Relaxed structures from a DFT study of these cases:
- Ir (Fm-3m)
- pseudomorphic Ir on Ta(110)

They can include metastable forms and reference structures, such as a clean host or a free molecule. Learned potentials proposed many of the starting structures, and made any amorphous part.

Whole layers (IrTa8, net moment 0.3 μB), relaxed in r2SCAN+rVV10 with the first 2 atoms held:
9
Lattice="2.8529 0 0 1.9019 2.6897 0 0 0 38.3" pbc="T T F"
Ta 0 0 2
Ta 0.951 1.345 4.329
Ta 0 0 6.644
Ta 0.951 1.345 8.975
Ta 0 0 11.308
Ta 0.951 1.344 13.639
Ta 1.903 2.689 15.969
Ta 0.954 1.342 18.288
Ir 1.91 2.683 20.257

Whole layers (IrTa8), relaxed in PBEsol with the first 2 atoms held:
9
Lattice="2.8418 0 0 1.8946 2.6793 0 0 0 38.1522" pbc="T T F"
Ta 0 0 1.992
Ta 0.947 1.34 4.313
Ta 0.001 0 6.617
Ta 0.948 1.339 8.936
Ta 1.896 2.678 11.257
Ta 0.948 1.339 13.578
Ta 1.895 2.679 15.896
Ta 0.948 1.339 18.208
Ir 2.841 0.001 20.181

Whole layers (IrTa8), relaxed in rev-vdW-DF2 with the first 2 atoms held:
9
Lattice="2.8583 0 0 1.9055 2.6948 0 0 0 38.3732" pbc="T T F"
Ta 0 0 2.004
Ta 0.953 1.347 4.338
Ta 1.906 2.694 6.655
Ta 0.953 1.347 8.988
Ta 1.907 2.694 11.323
Ta 0.954 1.347 13.659
Ta 1.906 2.694 15.99
Ta 0.953 1.347 18.314
Ir 2.856 0.002 20.302

Whole layers (IrTa8), relaxed in RPBE with the first 2 atoms held:
9
Lattice="2.8918 0 0 1.9279 2.7264 0 0 0 38.8232" pbc="T T F"
Ta 0 0 2.027
Ta 0.964 1.363 4.388
Ta 0 0 6.734
Ta 0.965 1.362 9.095
Ta 1.93 2.725 11.46
Ta 0.966 1.362 13.822
Ta 1.929 2.725 16.183
Ta 3.855 1.363 18.534
Ir 2.887 0.003 20.519

Whole layers (Ir2Ta8, net moment 0.8 μB), relaxed in r2SCAN+rVV10 with the first 2 atoms held:
10
Lattice="2.8529 0 0 1.9019 2.6897 0 0 0 38.3" pbc="T T F"
Ta 0 0 2
Ta 0.951 1.345 4.329
Ta 0 0 6.644
Ta 0.952 1.343 8.974
Ta 1.908 2.685 11.308
Ta 0.959 1.339 13.637
Ta 2.84 0.009 15.961
Ta 3.745 1.386 18.275
Ir 2.679 0.122 20.325
Ir 1.336 1.072 22.315

Whole layers (Ir2Ta8), relaxed in PBEsol with the first 2 atoms held:
10
Lattice="2.8418 0 0 1.8946 2.6793 0 0 0 38.1522" pbc="T T F"
Ta 0 0 1.992
Ta 0.947 1.34 4.313
Ta 2.841 0.001 6.617
Ta 3.789 1.34 8.935
Ta 1.897 2.678 11.256
Ta 0.952 1.336 13.574
Ta 2.828 0.01 15.886
Ta 3.725 1.385 18.192
Ir 2.646 0.138 20.25
Ir 1.293 1.097 22.221

Whole layers (Ir2Ta8), relaxed in rev-vdW-DF2 with the first 2 atoms held:
10
Lattice="2.8583 0 0 1.9055 2.6948 0 0 0 38.3732" pbc="T T F"
Ta 0 0 2.004
Ta 0.953 1.347 4.338
Ta 2.858 0 6.656
Ta 0.954 1.347 8.988
Ta 1.91 2.691 11.323
Ta 0.961 1.341 13.655
Ta 2.847 0.008 15.981
Ta 3.751 1.389 18.299
Ir 2.668 0.133 20.368
Ir 1.313 1.092 22.364

Whole layers (Ir2Ta8), relaxed in RPBE with the first 2 atoms held:
10
Lattice="2.8918 0 0 1.9279 2.7264 0 0 0 38.8232" pbc="T T F"
Ta 0 0 2.027
Ta 0.964 1.363 4.388
Ta 2.89 0.001 6.734
Ta 3.854 1.364 9.096
Ta 1.93 2.725 11.462
Ta 0.97 1.36 13.822
Ta 2.877 0.011 16.179
Ta 3.785 1.414 18.524
Ir 2.691 0.142 20.599
Ir 1.323 1.111 22.602

Whole layers (Ir3Ta8, net moment 0.6 μB), relaxed in r2SCAN+rVV10 with the first 2 atoms held:
11
Lattice="2.8529 0 0 1.9019 2.6897 0 0 0 38.3" pbc="T T F"
Ta 0 0 2
Ta 0.951 1.345 4.329
Ta 2.852 0.001 6.643
Ta 3.804 1.345 8.974
Ta 1.911 2.685 11.31
Ta 0.966 1.336 13.637
Ta 2.847 0.007 15.968
Ta 3.699 1.422 18.268
Ir 2.618 0.17 20.319
Ir 1.274 1.12 22.374
Ir 2.708 2.124 24.328

Whole layers (Ir3Ta8), relaxed in r2SCAN+rVV10 with the first 2 atoms held:
11
Lattice="2.8529 0 0 1.9019 2.6897 0 0 0 38.3" pbc="T T F"
Ta 0 0 2
Ta 0.951 1.345 4.329
Ta 2.852 0.001 6.643
Ta 3.802 1.346 8.974
Ta 1.907 2.687 11.311
Ta 0.958 1.341 13.639
Ta 2.846 0.005 15.969
Ta 3.727 1.4 18.273
Ir 2.684 0.12 20.326
Ir 1.352 1.061 22.363
Ir 2.776 0.055 24.269

Whole layers (Ir3Ta8), relaxed in PBEsol with the first 2 atoms held:
11
Lattice="2.8418 0 0 1.8946 2.6793 0 0 0 38.1522" pbc="T T F"
Ta 0 0 1.992
Ta 0.947 1.34 4.313
Ta 2.84 0.002 6.616
Ta 3.786 1.343 8.935
Ta 0.002 0.001 11.259
Ta 0.949 1.342 13.577
Ta 2.83 0.013 15.895
Ta 3.712 1.399 18.193
Ir 2.667 0.129 20.258
Ir 1.332 1.072 22.288
Ir 2.75 0.07 24.203

Whole layers (Ir3Ta8), relaxed in rev-vdW-DF2 with the first 2 atoms held:
11
Lattice="2.8583 0 0 1.9055 2.6948 0 0 0 38.3732" pbc="T T F"
Ta 0 0 2.004
Ta 0.953 1.347 4.338
Ta 0 0 6.655
Ta 0.953 1.347 8.987
Ta 1.912 2.69 11.325
Ta 0.959 1.343 13.658
Ta 2.852 0.004 15.988
Ta 3.741 1.397 18.298
Ir 2.693 0.117 20.374
Ir 1.355 1.062 22.427
Ir 2.779 0.056 24.36

Whole layers (Ir3Ta8), relaxed in RPBE with the first 2 atoms held:
11
Lattice="2.8918 0 0 1.9279 2.7264 0 0 0 38.8232" pbc="T T F"
Ta 0 0 2.027
Ta 0.964 1.363 4.388
Ta 2.891 0.001 6.733
Ta 3.855 1.364 9.094
Ta 1.933 2.723 11.462
Ta 0.971 1.359 13.821
Ta 2.886 0.005 16.181
Ta 3.778 1.419 18.517
Ir 2.716 0.125 20.598
Ir 1.368 1.078 22.664
Ir 2.811 0.058 24.596

Whole layers (IrTa8), relaxed in r2SCAN+rVV10 with the first 2 atoms held:
9
Lattice="2.8529 0 0 1.9019 2.6897 0 0 0 38.3" pbc="T T F"
Ta 0 0 2
Ta 0.951 1.345 4.329
Ta 0 0 6.642
Ta 0.951 1.345 8.979
Ta 1.902 2.689 11.311
Ta 0.951 1.345 13.638
Ta 2.852 0 15.932
Ir 3.803 1.345 18.038
Ta 2.852 0 20.073

Whole layers (IrTa8), relaxed in PBEsol with the first 2 atoms held:
9
Lattice="2.8418 0 0 1.8946 2.6793 0 0 0 38.1522" pbc="T T F"
Ta 0 0 1.992
Ta 0.947 1.34 4.313
Ta 0 0 6.614
Ta 3.789 1.34 8.941
Ta 2.841 0.001 11.259
Ta 3.788 1.34 13.575
Ta 2.84 0.001 15.868
Ir 3.786 1.342 17.977
Ta 2.839 0.002 20.011

Whole layers (IrTa8), relaxed in rev-vdW-DF2 with the first 2 atoms held:
9
Lattice="2.8583 0 0 1.9055 2.6948 0 0 0 38.3732" pbc="T T F"
Ta 0 0 2.004
Ta 0.953 1.347 4.338
Ta 0 0 6.652
Ta 3.811 1.347 8.992
Ta 2.857 0.001 11.324
Ta 3.81 1.348 13.653
Ta 2.856 0.002 15.957
Ir 3.807 1.35 18.082
Ta 2.854 0.003 20.133

Whole layers (IrTa8), relaxed in RPBE with the first 2 atoms held:
9
Lattice="2.8918 0 0 1.9279 2.7264 0 0 0 38.8232" pbc="T T F"
Ta 0 0 2.027
Ta 0.964 1.363 4.388
Ta 2.89 0.001 6.732
Ta 3.854 1.364 9.099
Ta 2.891 0.001 11.464
Ta 3.855 1.364 13.821
Ta 2.889 0.002 16.147
Ir 3.852 1.366 18.288
Ta 2.888 0.002 20.343
